Relaxed structures from a DFT study of these cases:
- bulk wurtzite GaN; stress-free
- bulk rock-salt TaC; stress-free
- a shorted capacitor of wurtzite GaN (0001) between C-ended TaC(111) electrodes; 8 cation planes thick, rock-salt TaC strained to fit the film, single domain

They can include metastable forms, forms that only their symmetry keeps from distorting, and reference structures, such as a clean host or a free molecule. Many lattices were held, and may come from another functional. Learned potentials proposed many of the starting structures, and made any amorphous part.

A periodic stack of film and electrode (4 C, 8 Ga, 8 N and 3 Ta atoms), relaxed in r2SCAN+rVV10 with its third lattice vector free:
23
Lattice="3.1813 0 0 -1.5906 2.7551 0 1.606 -0.915 29.7698" pbc="T T T"
Ga 0.011 0.017 0.043
N 3.185 0.019 1.984
Ga 1.594 0.937 2.632
N 1.597 0.937 4.574
Ga 3.187 0.019 5.222
N 3.194 0.003 7.163
Ga 1.604 0.92 7.809
N 1.606 0.916 9.751
Ga 3.196 -0.003 10.398
N 3.202 -0.01 12.339
Ga 1.612 0.908 12.986
N 1.61 0.907 14.928
Ga 3.2 -0.012 15.578
N 3.2 -0.011 17.517
Ga 1.609 0.907 18.178
C 1.608 0.917 20.186
Ta 0.035 1.837 21.19
C 3.183 0.001 22.606
Ta 1.6 0.93 23.892
C 0.007 1.839 25.168
Ta 3.171 -0.007 26.335
N 1.609 0.941 27.6
C 1.611 0.939 28.985
